Relaxed structures: Fm-3m K2Se(110) on F-43m ErAuSn(110)

3 cells of K2Se(110) on 4 of ErAuSn(110), with [1-1-2] along [1-10]; the film is strained by +0.1% and +0.1% in the plane and +0.0% along its normal. The learned potential PET-MAD placed the film on the substrate, for up to three pairs of terminations. DFT then relaxed up to 6 Å on each side of the interface, with the rest of the substrate held and the rest of the film rigid, and the same atoms of each slab alone.

The interface (40 Au, 40 Er, 42 K, 21 Se and 40 Sn atoms), relaxed in r2SCAN+rVV10:
183
Lattice="9.3589 0 0 0 13.2355 0 0 0 53.76" pbc="T T F"
Sn 2.338 6.569 6.735
Sn 7.018 6.569 6.735
Sn 2.338 13.187 6.735
Sn 7.018 13.187 6.735
Au 4.678 1.525 6.919
Au 9.358 1.525 6.919
Er 2.337 3.335 6.943
Er 7.016 3.335 6.943
Au 4.678 8.143 6.919
Au 9.358 8.143 6.919
Er 2.337 9.952 6.943
Er 7.016 9.952 6.943
Er 0 0.027 9.27
Er 4.679 0.027 9.27
Sn 0 3.334 9.279
Sn 4.679 3.334 9.279
Au 2.34 4.988 9.303
Au 7.02 4.988 9.303
Er 0 6.645 9.27
Er 4.679 6.645 9.27
Sn 0 9.952 9.279
Sn 4.679 9.952 9.279
Au 2.34 11.606 9.303
Au 7.02 11.606 9.303
Sn 2.34 0 11.67
Sn 7.019 0 11.67
Au 0 1.654 11.67
Au 4.679 1.654 11.67
Er 2.34 3.309 11.67
Er 7.019 3.309 11.67
Sn 2.34 6.618 11.67
Sn 7.019 6.618 11.67
Au 0 8.272 11.67
Au 4.679 8.272 11.67
Er 2.34 9.927 11.67
Er 7.019 9.927 11.67
Er 0 0 14.01
Er 4.679 0 14.01
Sn 0 3.309 14.01
Sn 4.679 3.309 14.01
Au 2.34 4.963 14.01
Au 7.019 4.963 14.01
Er 0 6.618 14.01
Er 4.679 6.618 14.01
Sn 0 9.927 14.01
Sn 4.679 9.927 14.01
Au 2.34 11.581 14.01
Au 7.019 11.581 14.01
Sn 2.34 0 16.35
Sn 7.019 0 16.35
Au 0 1.654 16.35
Au 4.679 1.654 16.35
Er 2.34 3.309 16.35
Er 7.019 3.309 16.35
Sn 2.34 6.618 16.35
Sn 7.019 6.618 16.35
Au 0 8.272 16.35
Au 4.679 8.272 16.35
Er 2.34 9.927 16.35
Er 7.019 9.927 16.35
Er 0 0 18.689
Er 4.679 0 18.689
Sn 0 3.309 18.689
Sn 4.679 3.309 18.689
Au 2.34 4.963 18.689
Au 7.019 4.963 18.689
Er 0 6.618 18.689
Er 4.679 6.618 18.689
Sn 0 9.927 18.689
Sn 4.679 9.927 18.689
Au 2.34 11.581 18.689
Au 7.019 11.581 18.689
Sn 2.34 0 21.029
Sn 7.019 0 21.029
Au 0 1.654 21.029
Au 4.679 1.654 21.029
Er 2.34 3.309 21.029
Er 7.019 3.309 21.029
Sn 2.34 6.618 21.029
Sn 7.019 6.618 21.029
Au 0 8.272 21.029
Au 4.679 8.272 21.029
Er 2.34 9.927 21.029
Er 7.019 9.927 21.029
Er 0 0 23.369
Er 4.679 0 23.369
Sn 0 3.309 23.369
Sn 4.679 3.309 23.369
Au 2.34 4.963 23.369
Au 7.019 4.963 23.369
Er 0 6.618 23.369
Er 4.679 6.618 23.369
Sn 0 9.927 23.369
Sn 4.679 9.927 23.369
Au 2.34 11.581 23.369
Au 7.019 11.581 23.369
Sn 7.017 0.005 25.688
Au 9.352 1.6 25.696
Au 4.681 1.659 25.702
Er 2.33 3.288 25.709
Er 7.025 3.291 25.695
Sn 2.313 6.659 25.738
Sn 7.044 6.659 25.699
Au 0.018 8.239 25.723
Au 4.646 8.318 25.706
Er 7.053 9.885 25.68
Sn 2.346 0.003 25.77
Er 2.284 10.001 25.775
Au 7.013 4.959 27.923
Au 7.023 11.441 27.892
Sn 9.352 3.246 28.003
Au 2.364 4.869 27.969
Er 4.708 6.645 27.952
Sn 4.589 10.144 27.951
Er 4.843 0.166 28.128
Sn 0.079 9.9 28.071
Er 9.227 0.037 28.15
Sn 4.72 3.308 28.192
Er 0.024 6.529 28.201
Au 2.346 11.826 28.22
Se 4.657 8.34 30.202
Se 6.943 13.234 30.232
K 2.182 2.046 30.356
K 7.407 3.355 30.744
Se 0.986 5.603 30.748
K 7.375 9.844 30.681
K 1.568 8.743 30.924
K 4.156 5.316 30.992
K 3.979 11.754 31.168
K 8.754 12.667 33.011
K 5.611 1.444 33.409
K 8.713 6.07 33.429
K 5.628 8.023 33.444
Se 2.534 0.487 33.515
K 2.424 3.795 33.568
Se 5.686 4.693 33.629
Se 8.73 9.333 33.591
K 2.136 10.646 34.168
Se 7.228 0.403 36.213
K 0.988 1.506 36.213
K 7.228 3.712 36.213
Se 0.988 4.815 36.213
K 4.108 5.918 36.213
K 0.988 8.123 36.213
Se 4.108 9.226 36.213
K 7.228 10.329 36.213
K 4.108 12.535 36.213
Se 2.548 0.403 38.912
K 5.668 1.506 38.912
K 2.548 3.712 38.912
Se 5.668 4.815 38.912
K 8.787 5.918 38.912
K 5.668 8.123 38.912
Se 8.787 9.226 38.912
K 2.548 10.329 38.912
K 8.787 12.535 38.912
Se 7.228 0.403 41.611
K 0.988 1.506 41.611
K 7.228 3.712 41.611
Se 0.988 4.815 41.611
K 4.108 5.918 41.611
K 0.988 8.123 41.611
Se 4.108 9.226 41.611
K 7.228 10.329 41.611
K 4.108 12.535 41.611
K 5.657 1.514 44.254
K 2.559 3.703 44.256
K 8.777 5.926 44.254
K 5.678 8.115 44.256
K 2.537 10.338 44.254
K 8.798 12.527 44.256
Se 2.545 0.402 44.374
Se 5.665 4.814 44.374
Se 8.784 9.226 44.374
Se 7.223 0.4 46.825
Se 0.984 4.812 46.825
Se 4.103 9.224 46.825
K 0.874 1.592 46.964
K 7.339 3.631 46.971
K 3.993 6.004 46.964
K 1.099 8.043 46.971
K 7.113 10.416 46.964
K 4.219 12.454 46.971

The strained slab of Fm-3m K2Se(110) alone (42 K and 21 Se atoms), relaxed in r2SCAN+rVV10:
63
Lattice="9.3589 0 0 0 13.2355 0 0 0 30.24" pbc="T T F"
K 0.886 1.589 7.063
K 7.353 3.626 7.07
K 4.009 5.998 7.074
K 1.117 8.037 7.062
K 7.126 10.411 7.074
K 4.236 12.448 7.068
Se 7.239 0.397 7.204
Se 1 4.809 7.203
Se 4.121 9.22 7.207
Se 2.558 0.397 9.665
Se 5.678 4.808 9.669
Se 8.797 9.219 9.666
K 5.665 1.512 9.778
K 2.573 3.698 9.773
K 8.789 5.923 9.777
K 5.695 8.107 9.778
K 2.547 10.335 9.777
K 8.816 12.521 9.775
Se 7.241 0.399 12.421
K 1.001 1.502 12.421
K 7.241 3.708 12.421
Se 1.001 4.811 12.421
K 4.121 5.914 12.421
K 1.001 8.119 12.421
Se 4.121 9.223 12.421
K 7.241 10.325 12.421
K 4.121 12.531 12.421
Se 2.561 0.399 15.119
K 5.681 1.502 15.119
K 2.561 3.708 15.119
Se 5.681 4.811 15.119
K 8.8 5.914 15.119
K 5.681 8.119 15.119
Se 8.8 9.223 15.119
K 2.561 10.325 15.119
K 8.8 12.531 15.119
Se 7.241 0.399 17.818
K 1.001 1.502 17.818
K 7.241 3.708 17.818
Se 1.001 4.811 17.818
K 4.121 5.914 17.818
K 1.001 8.119 17.818
Se 4.121 9.223 17.818
K 7.241 10.325 17.818
K 4.121 12.531 17.818
K 5.67 1.51 20.461
K 2.572 3.699 20.464
K 8.79 5.922 20.461
K 5.691 8.111 20.464
K 2.55 10.334 20.461
K 8.811 12.523 20.464
Se 2.558 0.398 20.581
Se 5.678 4.81 20.581
Se 8.797 9.222 20.581
Se 7.236 0.396 23.032
Se 0.997 4.808 23.032
Se 4.116 9.22 23.032
K 0.887 1.588 23.171
K 7.352 3.627 23.178
K 4.006 6 23.171
K 1.112 8.039 23.178
K 7.126 10.412 23.171
K 4.232 12.45 23.178
